Relaxed point defects in HgBe7Po6Te2 (C2)

Each is one defect in a periodic cell, named by the atoms that it adds and removes. Nearby atoms may have rearranged, and its site needn't be the most stable one. Unless it was free, the lattice is the bulk crystal's, which may come from another functional.

One interstitial H atom (Be21HHg3Po18Te6, charge +1), loosely relaxed in r2SCAN:
49
Lattice="-6.6082 8.8972 -0.0009 -6.6082 -8.8972 -0.0009 -5.2955 0 10.6051" pbc="T T T"
Hg -13.177 -0.004 0.02
Hg -6.575 2.983 0.006
Po -8.869 -1.247 0.799
Po -2.169 1.668 0.755
Po -8.782 4.639 0.752
H -6.109 -3.797 0.926
Be -10.537 -3.051 1.48
Be -3.905 -0.032 1.506
Be -10.413 2.849 1.456
Po -5.887 1.33 2.242
Po -12.502 -1.654 2.252
Po -5.818 -4.741 2.413
Be -8.063 -5.952 2.785
Be -7.959 0.024 2.795
Be -8.003 5.952 2.766
Te -9.903 -4.478 3.403
Te -3.277 -1.5 3.405
Te -9.872 1.438 3.417
Be -5.17 -2.911 4.126
Be -11.795 -0.021 4.06
Be -5.203 2.957 4.062
Po -13.869 1.416 4.648
Po -7.277 4.39 4.616
Po -7.268 -1.545 4.653
Be -9.225 -3.068 5.321
Be -9.212 2.877 5.321
Be -9.232 8.803 5.328
Po -11.17 -1.55 6.007
Po -4.568 1.423 6.007
Po -11.173 4.377 6.018
Be -13.265 -2.973 6.552
Be -6.64 0 6.599
Be -13.255 2.956 6.597
Te -8.552 -4.476 7.237
Te -15.16 -1.502 7.241
Te -8.55 1.471 7.236
Be -10.433 -5.906 7.862
Be -10.441 0.042 7.855
Be -10.447 5.969 7.877
Po -12.581 -4.659 8.342
Po -5.951 -1.654 8.395
Po -12.559 1.315 8.398
Be -7.928 -3.048 9.155
Be -14.571 -0.03 9.158
Be -7.975 2.908 9.182
Po -9.588 -1.246 9.873
Po -16.292 1.681 9.877
Po -9.667 4.644 9.882
Hg -12.063 -2.532 10.101

One interstitial H atom (Be21HHg3Po18Te6, charge -1), loosely relaxed in r2SCAN:
49
Lattice="-6.6082 8.8972 -0.0009 -6.6082 -8.8972 -0.0009 -5.2955 0 10.6051" pbc="T T T"
Po -8.744 -1.341 0.727
Po -2.174 1.628 0.749
Po -8.807 4.735 0.758
Be -10.488 -3.048 1.426
Be -3.896 -0.105 1.429
Be -10.457 2.96 1.403
Po -5.882 -4.636 2.219
Po -12.43 -1.62 2.174
Po -5.878 1.287 2.164
Be -7.976 -0.004 2.729
Be -7.982 -5.943 2.755
Te -9.846 1.475 3.338
Te -9.892 -4.508 3.357
Te -3.323 -1.493 3.421
Be -7.694 6.441 3.602
Be -5.196 -3.013 4.037
Be -11.716 0.01 3.97
Be -5.165 2.887 3.998
Po -7.278 -1.584 4.603
Po -13.88 1.389 4.613
Po -7.271 4.206 4.572
H -13.874 -1.72 4.735
Be -9.24 -3.101 5.284
Be -2.709 -0.055 5.344
Be -9.254 2.81 5.313
Be -13.511 -2.524 5.853
Po -11.146 -1.524 5.945
Po -4.626 1.426 6.003
Po -11.185 4.35 5.994
Be -6.673 -0.053 6.563
Be -13.281 2.92 6.56
Te -8.599 -4.521 7.197
Te -8.576 1.411 7.239
Te -15.259 -1.472 7.253
Be -10.524 -5.924 7.903
Be -10.474 -0.013 7.871
Be -10.472 5.913 7.878
Po -12.61 -4.62 8.284
Po -5.997 -1.718 8.358
Po -12.571 1.297 8.383
Be -7.995 -3.122 9.146
Be -14.553 -0.073 9.171
Be -7.88 2.881 9.156
Po -9.707 -1.354 9.861
Po -16.266 1.653 9.871
Po -9.669 4.572 9.867
Hg -11.903 -3.098 10.517
Hg -5.274 0.003 10.523
Hg -12.005 3.058 10.603

One interstitial H atom (Be21HHg3Po18Te6, atomic moments summing to 0.6 μB), loosely relaxed in r2SCAN:
49
Lattice="-6.6082 8.8972 -0.0009 -6.6082 -8.8972 -0.0009 -5.2955 0 10.6051" pbc="T T T"
Po -8.751 -1.342 0.725
Po -2.151 1.633 0.745
Po -8.786 4.705 0.788
Be -10.488 -3.056 1.423
Be -3.889 -0.085 1.431
Be -10.462 2.949 1.406
Po -5.883 -4.647 2.21
Po -12.436 -1.646 2.181
Po -5.883 1.287 2.16
Be -7.976 -0.002 2.733
Be -7.986 -5.932 2.753
Te -9.851 1.468 3.331
Te -9.888 -4.508 3.362
Te -3.317 -1.501 3.41
Be -7.697 6.431 3.62
Be -5.204 -2.994 4.022
Be -11.729 0.022 3.96
Be -5.154 2.892 3.993
Po -7.281 -1.582 4.611
Po -13.875 1.391 4.621
Po -7.253 4.191 4.64
H -13.874 -1.709 4.73
Be -9.232 -3.104 5.291
Be -9.271 2.804 5.314
Be -9.309 8.839 5.332
Be -13.511 -2.48 5.866
Po -11.145 -1.53 5.93
Po -4.621 1.411 5.987
Po -11.193 4.35 5.97
Be -6.673 -0.046 6.565
Be -13.279 2.938 6.563
Te -8.592 -4.517 7.217
Te -8.583 1.403 7.234
Te -15.268 -1.469 7.259
Be -10.515 -5.925 7.868
Be -10.481 -0.011 7.859
Be -10.478 5.915 7.865
Po -12.597 -4.637 8.313
Po -5.992 -1.716 8.366
Po -12.578 1.284 8.368
Be -7.91 2.881 9.134
Be -7.979 -3.102 9.161
Be -14.565 -0.063 9.169
Po -9.692 -1.345 9.855
Po -16.296 1.646 9.868
Po -9.68 4.569 9.853
Hg -11.883 -3.048 10.536
Hg -5.283 -0.016 10.536
Hg -11.994 3.031 10.585
